Relaxed point defects in Zr2ON2 (C2/m)

Each is one defect in a periodic cell, named by the atoms that it adds and removes. Nearby atoms may have rearranged, and its site needn't be the most stable one. Unless it was free, the lattice is the bulk crystal's, which may come from another functional.

One interstitial N atom (N31O15Zr30, charge +2, atomic moments summing to 0.7 μB), loosely relaxed in r2SCAN:
76
Lattice="5.353 1.648 8.105 1.4864 6.592 -8.0986 -6.8394 8.24 -0.0064" pbc="T T T"
O -5.338 14.782 -8.052
Zr -2.84 11.526 -6.973
Zr 0.933 8.286 -6.663
N -3.98 13.166 -5.764
N 0.552 9.79 -5.317
N 0.302 6.627 -5.223
O -1.753 11.482 -5.059
O -2.099 8.294 -4.95
Zr -4.359 11.584 -4.26
N 1.216 6.583 -4.212
Zr 3.284 6.588 -3.999
Zr -0.993 9.838 -3.86
Zr -1.397 6.601 -3.807
Zr -0.947 13.082 -3.8
O 3.555 8.36 -3.018
O -3.297 13.042 -3.047
N 0.763 6.613 -2.927
O -3.758 9.931 -2.931
N 0.927 3.457 -2.803
N 1 9.822 -2.762
N -1.387 14.817 -2.378
N -1.406 4.95 -2.288
N -1.402 8.282 -2.306
N -1.262 11.441 -2.334
Zr -5.918 9.939 -1.702
Zr 0.592 4.929 -1.457
Zr 0.624 8.273 -1.478
Zr 0.748 11.478 -1.537
Zr -2.521 9.882 -1.087
Zr -2.515 6.588 -1.012
Zr 4.422 8.265 -0.977
Zr -2.425 13.175 -1.001
N 2.409 4.959 -0.313
N -4.459 6.555 -0.283
N 2.418 8.235 -0.32
N -4.468 9.908 -0.228
N 2.406 11.533 -0.236
O 0.004 3.311 0.005
O -0.023 6.622 -0.036
O 0.034 9.852 0.004
O -0.105 13.218 -0.004
N -2.397 4.932 0.286
N 4.432 6.607 0.35
N -2.446 8.248 0.291
N -2.404 11.517 0.278
N 4.444 9.883 0.361
Zr 2.5 3.316 1.1
Zr 2.436 6.596 1.05
Zr -4.415 8.23 1.066
Zr 2.45 9.872 1.076
Zr -0.79 4.915 1.637
Zr 6.18 6.574 1.552
Zr -0.767 8.253 1.593
Zr -0.717 11.57 1.556
N 1.263 4.916 2.315
N 1.272 8.242 2.304
N 1.389 1.617 2.362
N 1.287 11.6 2.352
N -0.933 6.59 2.816
N -0.958 9.932 2.783
N -1.01 13.22 2.776
O -3.277 8.219 3.039
O 3.432 3.326 3.106
O 3.276 6.58 3.122
Zr 1.082 3.26 3.841
Zr 1.047 6.563 3.839
Zr 1.02 9.914 3.834
Zr 4.244 4.975 4.274
Zr -2.444 9.972 4.304
O 1.938 4.903 5.034
O 1.885 8.244 5.014
N -0.53 9.822 5.323
N -0.508 6.556 5.363
N 4.171 3.337 5.807
Zr -0.798 8.212 6.581
Zr 2.868 4.934 7.046

One interstitial N atom (N31O15Zr30, charge +4, atomic moments summing to 0.7 μB), loosely relaxed in r2SCAN:
76
Lattice="5.353 1.648 8.105 1.4864 6.592 -8.0986 -6.8394 8.24 -0.0064" pbc="T T T"
Zr -2.823 11.511 -6.972
Zr 0.968 8.298 -6.711
N -4.004 13.214 -5.713
N 0.558 9.752 -5.316
N 0.286 6.61 -5.218
O -1.724 11.483 -5.083
O -2.093 8.313 -4.964
N 1.111 6.592 -4.212
Zr -4.359 11.59 -4.24
Zr 3.328 6.587 -4.026
Zr -1.545 6.6 -3.86
Zr -0.979 9.839 -3.863
Zr -0.938 13.077 -3.796
N 0.763 6.613 -2.975
O 3.542 8.342 -3.009
O -3.31 13.057 -3.039
O -3.752 9.923 -2.917
N 0.932 3.468 -2.785
N 1.006 9.826 -2.746
N -1.379 14.817 -2.391
N -1.364 5.001 -2.332
N -1.363 8.239 -2.334
N -1.266 11.444 -2.334
Zr -5.912 9.926 -1.708
Zr 0.743 11.495 -1.539
Zr 0.578 4.874 -1.366
Zr 0.619 8.334 -1.398
Zr -2.535 9.902 -1.088
Zr -2.505 6.591 -1.009
Zr 4.442 8.257 -0.981
Zr -2.42 13.181 -1.01
N 2.41 4.949 -0.311
N -4.458 6.554 -0.256
N 2.428 8.24 -0.321
N -4.484 9.916 -0.199
N 2.402 11.535 -0.229
O 0 3.319 0.005
O 0.004 6.622 -0.026
O 0.045 9.835 0
O -0.103 13.231 0.001
O 0.005 16.431 0.03
N -2.38 4.924 0.258
N 4.425 6.605 0.348
N -2.43 8.255 0.269
N -2.396 11.517 0.271
N 4.454 9.887 0.361
Zr 2.418 6.598 1.045
Zr 2.521 3.327 1.12
Zr -4.4 8.23 1.066
Zr 2.454 9.877 1.076
Zr -0.633 14.773 1.483
Zr -0.775 8.248 1.607
Zr -0.715 11.575 1.562
Zr -0.82 4.904 1.667
N 1.244 4.904 2.319
N 1.28 8.245 2.32
N 1.368 1.571 2.407
N 1.285 11.609 2.357
N -0.934 6.589 2.819
N -0.958 9.939 2.777
N -1.005 13.23 2.771
O -3.247 8.22 3.025
O 3.424 3.321 3.107
O 3.277 6.563 3.1
Zr 1.026 6.543 3.831
Zr 0.997 9.93 3.818
Zr 1.087 3.254 3.859
Zr 4.26 4.975 4.274
Zr -2.439 9.981 4.301
O 1.96 4.924 5.038
O 1.849 8.243 5.034
N -0.527 9.825 5.313
N -0.505 6.554 5.361
N 4.177 3.338 5.805
Zr -0.774 8.219 6.563
Zr 2.854 4.912 7.042

One interstitial N atom (N31O15Zr30, charge -2, atomic moments summing to 0.8 μB), loosely relaxed in r2SCAN:
76
Lattice="5.353 1.648 8.105 1.4864 6.592 -8.0986 -6.8394 8.24 -0.0064" pbc="T T T"
Zr -2.672 11.596 -6.983
Zr 0.764 8.274 -6.59
N -4.045 13.184 -5.803
N 0.44 9.914 -5.354
N 0.496 6.604 -5.349
O -1.999 8.244 -5.035
O -2.105 11.393 -4.875
Zr 2.533 6.622 -4.266
Zr -4.32 11.513 -4.307
Zr -1.162 13.178 -3.992
Zr -1.05 6.605 -3.864
Zr -1.05 9.859 -3.833
O -3.521 9.85 -3.066
O -3.453 13.178 -3.101
O 3.386 8.292 -3.025
N 0.98 3.287 -2.792
N 0.986 6.605 -2.776
N 0.997 9.934 -2.779
N -1.268 4.948 -2.406
N -1.249 8.253 -2.387
N -1.314 11.549 -2.35
N -1.311 14.822 -2.325
Zr 0.718 4.93 -1.572
Zr 0.746 8.282 -1.572
Zr -6.096 9.867 -1.568
Zr 0.68 11.585 -1.517
Zr -2.571 9.962 -1.161
Zr -2.399 6.6 -1.067
Zr -2.442 13.201 -1.095
Zr 4.385 8.222 -1.025
N 2.404 4.956 -0.303
N -4.373 6.604 -0.266
N 2.397 8.225 -0.263
N -4.467 9.826 -0.232
N 2.386 11.589 -0.242
O 6.685 8.234 -0.061
O -0.152 13.207 -0.083
O 0.114 3.246 0.016
O -0.031 6.588 0.007
N -2.306 4.796 0.078
N -2.307 8.399 0.078
O 0.121 9.918 0.062
N 4.398 6.583 0.305
N 4.383 9.892 0.276
N -2.457 11.534 0.251
Zr 2.399 3.296 1.041
Zr 2.438 6.58 1.066
Zr -4.149 8.183 1.139
Zr 2.385 9.899 1.053
Zr 6.126 6.594 1.536
Zr -0.773 11.47 1.54
Zr -0.813 5.047 1.569
Zr -0.81 8.128 1.567
N -2.44 6.603 1.777
N 1.256 1.681 2.35
N 1.271 4.953 2.301
N 1.263 8.224 2.339
N 1.227 11.501 2.336
N -0.999 13.176 2.746
N -1.076 9.832 2.757
O 3.382 3.303 3.072
N -0.797 6.571 3.068
O 3.391 6.594 3.066
O -3.605 8.361 3.25
Zr 1.038 3.316 3.807
Zr 1.028 9.865 3.819
Zr 1.181 6.607 3.911
Zr 4.302 4.944 4.244
Zr -2.578 9.905 4.301
O 2.007 4.912 4.962
O 2.023 8.277 5.028
N -0.517 9.86 5.309
N -0.343 6.606 5.448
N 4.076 3.292 5.772
Zr -0.788 8.227 6.572
Zr 2.804 4.866 6.962

One interstitial Zr atom (N30O15Zr31, charge +4), loosely relaxed in r2SCAN:
76
Lattice="5.353 1.648 8.105 1.4864 6.592 -8.0986 -6.8394 8.24 -0.0064" pbc="T T T"
Zr 0.687 8.271 -6.51
N -3.981 13.174 -5.813
N 0.505 9.959 -5.367
N 0.558 6.574 -5.347
O -1.828 8.224 -5.053
O -1.976 11.629 -4.876
Zr 2.614 6.579 -4.277
Zr -4.23 11.545 -4.25
Zr -0.999 6.584 -3.916
Zr -1.088 9.898 -3.908
Zr -1.014 13.176 -3.546
O -3.344 9.874 -3.167
O 3.453 8.239 -3.129
O -3.445 13.186 -3.005
N 0.966 3.329 -2.854
N 0.944 9.837 -2.854
N 1.009 6.593 -2.846
N -1.311 4.987 -2.285
N -1.333 8.191 -2.297
N -1.313 11.502 -2.252
N -1.244 14.84 -2.243
Zr -6.198 9.965 -1.655
Zr 0.77 4.965 -1.623
Zr 0.74 8.184 -1.609
Zr 0.7 11.412 -1.599
Zr -2.485 6.594 -1.22
Zr 4.357 8.243 -1.117
Zr -2.416 9.869 -1.071
Zr -2.539 13.181 -1.021
N -4.434 10.03 -0.429
N 2.433 11.401 -0.385
N -4.46 6.597 -0.278
N 2.404 8.239 -0.283
N 2.37 4.953 -0.219
O -0.14 3.335 -0.093
O 0.047 6.607 -0.051
O -0.105 9.856 -0.083
O -6.747 8.295 -0.048
O 0.089 13.112 0.021
N 4.45 6.603 0.284
N 4.463 9.863 0.251
N -2.404 11.537 0.277
N -2.511 5.027 0.41
N -2.515 8.177 0.406
Zr -4.81 8.476 0.77
Zr 2.035 12.959 0.812
Zr 2.53 3.317 1.104
Zr 2.51 6.613 1.087
Zr 2.553 9.847 1.076
Zr -0.527 4.878 1.394
Zr -0.524 8.312 1.4
Zr 6.127 6.573 1.558
Zr -0.799 11.519 1.599
Zr -3.027 6.606 1.779
N 1.311 1.681 2.252
N 1.307 11.506 2.262
N 1.343 4.964 2.372
N 1.358 8.23 2.356
N -1.131 6.6 2.626
N -0.978 9.816 2.741
N -0.971 13.195 2.764
O 3.492 3.286 3.049
O 3.437 6.618 3.113
O -3.466 8.145 3.241
Zr 1.047 9.891 3.84
Zr 1.064 3.314 3.862
Zr 1.077 6.575 3.852
Zr 4.267 4.953 4.216
Zr -2.546 9.868 4.205
O 1.968 4.954 5.003
O 1.782 8.237 5.065
N -0.51 6.528 5.285
N -0.525 9.946 5.258
N 4.014 3.314 5.753
Zr -0.661 8.273 6.444
Zr 2.957 4.965 7.041

One interstitial Zr atom (N30O15Zr31, charge +3, atomic moments summing to 0.8 μB), loosely relaxed in r2SCAN:
76
Lattice="5.353 1.648 8.105 1.4864 6.592 -8.0986 -6.8394 8.24 -0.0064" pbc="T T T"
Zr 0.697 8.275 -6.511
N -3.987 13.175 -5.803
N 0.501 9.948 -5.353
N 0.562 6.574 -5.348
O -1.838 8.218 -5.05
O -1.967 11.613 -4.876
Zr 2.622 6.578 -4.274
Zr -4.223 11.546 -4.251
Zr -0.992 6.584 -3.916
Zr -1.086 9.891 -3.895
Zr -0.99 13.173 -3.569
O -3.347 9.873 -3.165
O 3.467 8.237 -3.128
O -3.425 13.186 -3.015
N 0.969 3.337 -2.856
N 1.016 6.594 -2.836
N 0.954 9.831 -2.845
N -1.313 4.99 -2.305
N -1.333 8.187 -2.31
N -1.306 11.503 -2.259
N -1.226 14.837 -2.243
Zr -6.193 9.975 -1.652
Zr 0.756 4.964 -1.613
Zr 0.727 8.185 -1.593
Zr 0.704 11.407 -1.586
Zr -2.489 6.595 -1.228
Zr 4.368 8.239 -1.109
Zr -2.42 9.87 -1.064
Zr -2.525 13.185 -1.026
N -4.432 10.062 -0.433
N 2.437 11.367 -0.39
N -4.451 6.598 -0.252
N 2.414 8.23 -0.295
N 2.382 4.962 -0.242
O -0.127 3.331 -0.084
O -6.743 8.296 -0.051
O -0.106 9.856 -0.08
O 0.043 6.605 -0.038
O 0.098 13.108 0.019
N 4.457 6.601 0.288
N 4.469 9.853 0.258
N -2.401 11.55 0.283
N -2.505 5.006 0.358
N -2.511 8.195 0.362
Zr -4.793 8.489 0.772
Zr 2.07 12.952 0.822
Zr 2.519 3.34 1.097
Zr 2.503 6.608 1.077
Zr 2.548 9.83 1.076
Zr -0.592 4.901 1.43
Zr -0.588 8.291 1.433
Zr 6.143 6.572 1.554
Zr -0.789 11.52 1.592
Zr -3.125 6.611 1.752
N 1.313 1.687 2.256
N 1.336 4.96 2.348
N 1.349 8.232 2.338
N 1.308 11.496 2.266
N -1.116 6.599 2.66
N -0.982 9.83 2.751
N -0.974 13.194 2.761
O 3.475 3.288 3.059
O 3.427 6.621 3.106
O -3.455 8.155 3.249
Zr 1.052 6.576 3.829
Zr 1.047 9.892 3.837
Zr 1.072 3.311 3.86
Zr 4.26 4.958 4.214
Zr -2.544 9.869 4.217
O 1.968 4.955 4.984
O 1.763 8.236 5.068
N -0.499 6.527 5.305
N -0.517 9.951 5.265
N 4.017 3.317 5.751
Zr -0.647 8.275 6.455
Zr 2.949 4.963 7.043

O in place of one Zr atom (N30O16Zr29, charge +2, atomic moments summing to 1.5 μB), loosely relaxed in r2SCAN:
75
Lattice="5.353 1.648 8.105 1.4864 6.592 -8.0986 -6.8394 8.24 -0.0064" pbc="T T T"
Zr -2.889 11.558 -7.074
Zr 0.684 8.172 -6.528
N -4.049 13.141 -5.806
N 0.51 6.496 -5.356
N 0.496 9.919 -5.393
O -1.869 8.249 -5.031
O -1.986 11.56 -4.974
Zr 2.497 6.59 -4.321
Zr -4.277 11.485 -4.295
Zr -1.028 9.918 -3.864
Zr -0.987 6.555 -3.823
Zr -1.258 13.177 -3.768
O 3.396 8.272 -3.104
O -3.352 9.913 -3.118
O -3.531 13.181 -3.025
N 0.996 3.21 -2.823
N 0.99 6.718 -2.81
N 0.936 9.893 -2.772
N -1.177 4.897 -2.369
N -1.334 8.266 -2.337
N -1.334 11.588 -2.298
N -1.393 14.823 -2.283
Zr 0.888 5.006 -1.697
Zr 0.702 11.558 -1.579
Zr 0.641 1.716 -1.499
Zr 0.581 8.26 -1.421
Zr -2.359 6.64 -0.98
Zr 4.329 8.218 -0.983
Zr -2.439 9.882 -1.025
Zr -2.47 13.163 -0.962
N -4.435 6.622 -0.363
N 2.42 11.614 -0.357
N 2.352 8.209 -0.259
N -4.438 9.904 -0.326
N 2.388 4.884 -0.191
O -0.012 6.366 -0.199
O -0.001 13.342 -0.169
O -0.061 3.212 -0.067
O 0.107 10.104 -0.04
N -2.413 4.953 0.325
N 4.381 6.583 0.343
N -2.404 8.281 0.281
N 4.365 9.901 0.269
N -2.348 11.506 0.39
Zr -4.323 8.232 1.007
Zr 2.364 9.929 0.971
Zr 2.517 3.241 1.093
Zr 2.424 6.613 1.126
Zr -0.563 4.809 1.259
Zr -0.693 14.701 1.512
Zr -0.702 11.216 1.734
O -0.873 7.789 2.135
N 1.333 11.503 2.248
N 1.242 1.652 2.303
N 1.193 5.084 2.426
N -1.243 6.702 2.478
N 1.408 8.243 2.463
N -0.95 13.037 2.706
O 3.331 3.298 3.085
O 3.435 6.55 3.114
O -3.516 8.24 3.118
N -0.765 10.208 3.662
Zr 0.951 3.331 3.828
Zr 1.453 9.842 3.89
Zr 1.266 6.609 3.971
Zr 4.34 4.904 4.245
Zr -2.913 9.874 4.328
N -0.597 9.828 4.941
O 1.964 4.938 5.05
N -0.603 6.653 5.08
O 2.068 8.199 5.113
N 4.03 3.279 5.776
Zr -0.815 8.195 6.499
Zr 2.897 4.952 7.017
O 5.281 1.66 7.976

O in place of one Zr atom (N30O16Zr29, charge +4), loosely relaxed in r2SCAN:
75
Lattice="5.353 1.648 8.105 1.4864 6.592 -8.0986 -6.8394 8.24 -0.0064" pbc="T T T"
Zr -2.859 11.642 -7.094
Zr 0.887 8.28 -6.58
N -4.039 13.023 -5.754
O -2.801 13.748 -5.701
N 0.584 6.627 -5.403
N 0.504 9.937 -5.407
O -1.892 8.223 -5.008
O -1.969 11.418 -4.988
Zr 2.611 6.643 -4.359
Zr -4.294 11.449 -4.223
Zr -1.022 9.844 -3.999
Zr -1.183 13.088 -4.012
Zr -0.989 6.594 -3.915
O -3.448 13.104 -3.074
O -3.369 9.846 -3.023
N 0.997 6.538 -2.877
N 0.967 3.26 -2.771
O 3.013 8.34 -2.819
N 0.862 9.985 -2.835
N -1.528 14.953 -2.421
N -1.285 4.94 -2.328
N -1.247 8.193 -2.255
N -1.309 11.586 -2.34
Zr 0.904 8.253 -1.692
Zr 0.784 4.967 -1.617
Zr 0.777 11.662 -1.639
Zr 0.562 1.653 -1.529
Zr -2.079 10.052 -1.275
Zr -2.373 6.49 -1.23
Zr 4.293 8.298 -1.072
Zr -2.58 13.181 -1.109
N -4.357 6.471 -0.553
N 2.354 11.556 -0.258
N 2.368 5.004 -0.226
O 6.726 8.207 -0.155
O -0.146 6.646 -0.079
N 2.352 8.303 -0.148
O -0.24 9.848 -0.128
O -0.044 13.198 -0.079
O 0.41 3.099 0.094
N -2.365 4.91 0.236
N 4.448 6.608 0.206
N -3.49 8.37 0.203
N -4.21 9.263 0.151
N -2.566 11.434 0.211
N 4.48 9.976 0.254
Zr 2.548 6.614 1.123
Zr 2.572 9.97 1.116
Zr 2.388 3.358 1.203
Zr -0.693 5.031 1.496
Zr 6.101 6.626 1.498
Zr -0.469 8.255 1.452
Zr -0.711 11.576 1.474
N 1.333 5.004 2.344
N 1.277 11.481 2.326
N 1.304 8.237 2.362
N 1.343 1.794 2.476
N -1.106 6.672 2.634
N -0.973 9.866 2.664
N -0.924 13.19 2.732
O 3.577 6.616 3.021
O 3.512 3.392 3.087
Zr 0.98 3.351 3.922
Zr 1.017 6.632 3.882
Zr 1.104 9.895 3.866
Zr 4.362 5.016 4.212
Zr -2.339 10.108 4.161
O -3.457 8.421 4.252
O 2.062 8.208 4.909
O 1.815 5.023 5.064
N -0.615 6.692 5.207
N -0.457 9.948 5.315
N 4.058 3.357 5.751
Zr -0.77 8.303 6.586
Zr 2.792 4.971 6.983

O in place of one Zr atom (N30O16Zr29, charge -4), loosely relaxed in r2SCAN:
75
Lattice="5.353 1.648 8.105 1.4864 6.592 -8.0986 -6.8394 8.24 -0.0064" pbc="T T T"
Zr -2.937 11.542 -7.043
Zr 0.781 8.301 -6.561
N -4.09 13.205 -5.755
N 0.485 9.939 -5.362
N 0.51 6.638 -5.315
O -1.935 8.238 -5.059
O -2.053 11.548 -4.994
Zr -4.301 11.529 -4.287
Zr 2.496 6.635 -4.238
Zr -1.03 6.62 -3.822
Zr -1.028 9.89 -3.838
Zr -1.041 13.187 -3.848
O 3.456 8.268 -3.121
O -3.431 9.88 -3.1
O -3.584 13.188 -3.005
N 0.977 3.23 -2.814
N 0.938 9.834 -2.752
N 0.962 6.702 -2.735
N -1.296 4.872 -2.428
N -1.332 8.258 -2.36
N -1.31 11.569 -2.357
N -1.332 14.828 -2.324
Zr 0.78 4.983 -1.663
Zr 0.736 11.48 -1.59
Zr -6.137 9.886 -1.523
Zr -2.465 6.588 -1.061
Zr 4.364 8.268 -1.11
Zr -2.472 9.893 -1.053
Zr -2.533 13.206 -1.082
Zr 0.38 8.19 -0.995
O -0.326 6.261 -0.384
N 2.42 8.318 -0.351
N 2.401 11.539 -0.289
N 2.352 4.999 -0.246
N -4.424 6.628 -0.241
N -4.423 9.876 -0.248
O -0.102 10.119 -0.142
O 0.062 3.209 0.002
O 6.732 8.267 -0.025
O 0.042 13.287 0.061
N 4.425 6.618 0.241
N -2.339 8.242 0.192
N -2.464 4.903 0.299
N 4.442 9.925 0.259
N -2.464 11.593 0.275
Zr 2.413 3.322 1.083
Zr 2.512 6.638 1.147
Zr -4.205 8.249 1.092
Zr 2.528 9.922 1.074
O 0.544 7.674 1.225
Zr -0.68 5.137 1.518
Zr 6.084 6.586 1.585
Zr -0.742 11.408 1.559
N 1.283 1.68 2.335
N 1.315 4.978 2.334
N 1.371 8.229 2.278
N 1.286 11.52 2.29
N -0.974 13.168 2.75
N -0.963 9.957 2.888
N -0.991 6.418 2.973
O 3.539 6.597 3.022
O 3.392 3.301 3.064
O -3.477 8.229 3.13
Zr 0.966 9.903 3.849
Zr 0.986 3.291 3.885
Zr 0.969 6.578 3.904
Zr 4.327 4.913 4.228
Zr -2.519 9.873 4.222
O 1.968 8.238 4.925
O 1.848 4.946 5.04
N -0.468 6.66 5.429
N -0.475 9.866 5.41
N 4.046 3.306 5.759
Zr -0.839 8.245 6.647
Zr 2.871 4.964 7.022

O in place of one Zr atom (N30O16Zr29, charge -6), loosely relaxed in r2SCAN:
75
Lattice="5.353 1.648 8.105 1.4864 6.592 -8.0986 -6.8394 8.24 -0.0064" pbc="T T T"
Zr -2.741 11.78 -7.035
Zr 0.871 8.145 -6.621
N -4.272 12.922 -6.016
N 0.352 6.62 -5.381
N 0.529 9.768 -5.351
Zr -3.388 14.575 -5.257
O -2.118 8.245 -5.12
O -2.007 11.388 -4.91
Zr -4.356 11.562 -4.341
Zr -1.112 6.676 -3.885
Zr -0.968 9.879 -3.902
Zr -1.076 13.092 -3.801
O -3.305 13.325 -3.545
O 3.637 8.449 -2.983
O -3.8 9.947 -2.958
N 0.99 3.492 -2.85
N 0.729 6.791 -2.653
N 0.961 9.897 -2.714
N -1.461 8.377 -2.569
N -1.356 4.992 -2.346
N -1.347 11.525 -2.299
N -1.422 14.82 -2.135
Zr -5.858 10.04 -1.666
Zr 0.711 5.124 -1.6
Zr 0.777 11.577 -1.551
Zr 0.351 8.284 -1.278
Zr -2.554 6.606 -1.173
Zr -2.561 9.911 -1.129
Zr 4.326 8.247 -0.987
Zr -2.371 13.215 -0.977
N -4.411 6.443 -0.553
N 2.457 4.877 -0.375
N 2.312 8.295 -0.267
N -4.394 9.821 -0.261
N 2.459 11.696 -0.275
N -1.676 8.269 -0.115
O -0.265 13.209 -0.073
O 0.151 3.216 0.028
O 6.577 8.162 -0.003
O 0.25 10.222 0.034
O 0.262 6.383 0.113
N -2.244 5.001 0.225
N 4.396 9.957 0.301
N -2.419 11.46 0.313
N 4.267 6.601 0.351
Zr 2.458 3.191 1.045
Zr 2.29 6.557 1.016
Zr 2.364 10.004 1.004
Zr -0.608 4.832 1.525
Zr -0.703 11.539 1.518
Zr 5.913 6.602 1.614
O -3.339 7.022 1.812
Zr -1.323 8.137 1.885
N 1.35 4.881 2.339
N 0.96 8.182 2.349
N 1.263 11.555 2.349
N 1.357 1.703 2.351
N -1.017 10.016 2.811
N -1.101 13.156 2.782
N -0.984 6.306 2.876
O 3.31 6.639 3.055
O 3.395 3.347 3.178
O -2.896 8.441 3.423
Zr 0.993 6.584 3.834
Zr 0.971 9.863 3.774
Zr 1.08 3.179 3.922
Zr 4.238 5.039 4.277
Zr -2.49 10.122 4.437
O 1.957 8.25 4.893
O 1.917 4.955 5.049
N -0.568 6.679 5.341
N -0.545 9.888 5.36
N 4.197 3.495 5.864
Zr -0.887 8.314 6.671
Zr 2.909 4.987 7.045

O in place of one Zr atom (N30O16Zr29, charge +3, atomic moments summing to 0.7 μB), loosely relaxed in r2SCAN:
75
Lattice="5.353 1.648 8.105 1.4864 6.592 -8.0986 -6.8394 8.24 -0.0064" pbc="T T T"
Zr -2.866 11.639 -7.105
Zr 0.894 8.271 -6.576
N -4.056 13.013 -5.745
O -2.824 13.746 -5.659
N 0.567 6.621 -5.397
N 0.493 9.933 -5.408
O -1.919 8.218 -5.022
O -1.991 11.403 -5.008
Zr 2.615 6.652 -4.355
Zr -4.31 11.445 -4.234
Zr -1.023 9.837 -3.975
Zr -1.218 13.062 -4.016
Zr -0.997 6.598 -3.893
O -1.96 15.006 -3.829
O -3.453 13.099 -3.071
O -3.376 9.831 -3.044
N 1.007 6.545 -2.869
N 0.968 3.262 -2.768
O 3.027 8.349 -2.809
N 0.885 10.002 -2.836
N -1.329 11.569 -2.363
N -1.528 14.955 -2.398
N -1.275 4.953 -2.325
N -1.217 8.215 -2.328
Zr 0.907 8.269 -1.698
Zr 0.782 4.976 -1.622
Zr 0.72 11.663 -1.633
Zr 0.585 1.642 -1.529
Zr -2.183 10.003 -1.271
Zr -2.414 6.541 -1.193
Zr 4.295 8.304 -1.064
Zr -2.571 13.187 -1.103
N -4.372 6.462 -0.536
N 2.338 11.553 -0.27
N 2.363 4.99 -0.22
O 6.725 8.217 -0.152
O -0.159 6.662 -0.083
N 2.352 8.304 -0.145
O -0.277 9.821 -0.137
O -0.068 13.212 -0.091
O 0.442 3.055 0.1
N -2.367 4.916 0.226
N 4.439 6.617 0.218
N -3.216 8.379 0.232
N -3.918 9.344 0.157
N -2.524 11.493 0.214
N 4.478 9.989 0.256
Zr 2.536 6.606 1.123
Zr 2.567 9.971 1.113
Zr 2.411 3.307 1.177
Zr -0.527 8.249 1.446
Zr -0.7 5.025 1.503
Zr 6.101 6.628 1.499
Zr -0.732 11.575 1.472
N 1.316 5 2.334
N 1.261 11.48 2.315
N 1.266 8.226 2.354
N 1.322 1.79 2.508
N -1.125 6.653 2.639
N -0.995 9.87 2.661
N -0.944 13.193 2.734
O 3.53 6.619 3.03
O 3.5 3.387 3.085
Zr 1.092 9.883 3.838
Zr 0.987 3.36 3.898
Zr 1.02 6.624 3.876
Zr 4.341 5.029 4.228
Zr -2.351 10.111 4.169
O 2.051 8.215 4.919
O 1.887 5.026 5.029
N -0.608 6.681 5.211
N -0.46 9.942 5.3
N 4.073 3.36 5.759
Zr -0.753 8.298 6.581
Zr 2.78 4.982 6.978

O in place of one Zr atom (N30O16Zr29, charge +1, atomic moments summing to 0.8 μB), loosely relaxed in r2SCAN:
75
Lattice="5.353 1.648 8.105 1.4864 6.592 -8.0986 -6.8394 8.24 -0.0064" pbc="T T T"
Zr -2.896 11.553 -7.083
Zr 0.701 8.181 -6.54
N -4.037 13.149 -5.806
N 0.514 6.51 -5.359
N 0.493 9.918 -5.385
O -1.89 8.251 -5.023
O -1.998 11.543 -4.978
Zr 2.502 6.597 -4.314
Zr -4.287 11.486 -4.298
Zr -1.039 9.906 -3.861
Zr -0.986 6.562 -3.828
Zr -1.261 13.169 -3.771
O 3.416 8.271 -3.104
O -3.374 9.9 -3.113
O -3.524 13.181 -3.033
N 0.993 3.232 -2.825
N 0.989 6.713 -2.803
N 0.939 9.892 -2.763
N -1.186 4.903 -2.367
N -1.333 8.261 -2.336
N -1.345 11.573 -2.301
N -1.38 14.815 -2.29
Zr 0.878 5.001 -1.683
Zr -6.162 9.912 -1.562
Zr 0.681 11.559 -1.557
Zr 0.574 8.269 -1.407
Zr -2.372 6.635 -0.985
Zr 4.337 8.226 -0.999
Zr -2.445 9.881 -1.019
Zr -2.453 13.162 -0.957
N -4.445 6.616 -0.359
N 2.424 11.605 -0.366
N 2.358 8.208 -0.263
N -4.444 9.908 -0.319
N 2.4 4.892 -0.197
O -0.018 6.37 -0.192
O -0.008 13.333 -0.181
O -0.058 3.228 -0.053
O 0.1 10.08 -0.04
N -2.419 4.949 0.322
N 4.388 6.591 0.336
N -2.414 8.273 0.273
N 4.365 9.899 0.275
N -2.354 11.502 0.393
Zr -4.327 8.23 1.006
Zr 2.362 9.926 0.974
Zr 2.51 3.247 1.094
Zr 2.438 6.612 1.122
Zr -0.573 4.817 1.273
Zr -0.668 14.727 1.482
Zr -0.726 11.224 1.8
O -0.865 7.782 2.162
N 1.326 11.502 2.24
N 1.248 1.658 2.309
N 1.202 5.073 2.42
N -1.281 6.695 2.497
N 1.419 8.23 2.461
N -0.95 13.097 2.695
O 3.35 3.294 3.075
O 3.436 6.554 3.118
O -3.525 8.239 3.122
N -0.777 10.27 3.661
Zr 0.96 3.323 3.839
Zr 1.384 9.84 3.882
Zr 1.27 6.598 3.968
Zr 4.356 4.898 4.239
Zr -2.85 9.861 4.304
O 1.984 4.929 5.039
N -0.606 9.825 4.992
N -0.596 6.615 5.076
O 2.044 8.2 5.118
N 4.035 3.28 5.787
Zr -0.786 8.219 6.433
Zr 2.908 4.945 7.014
O 5.285 1.676 7.984
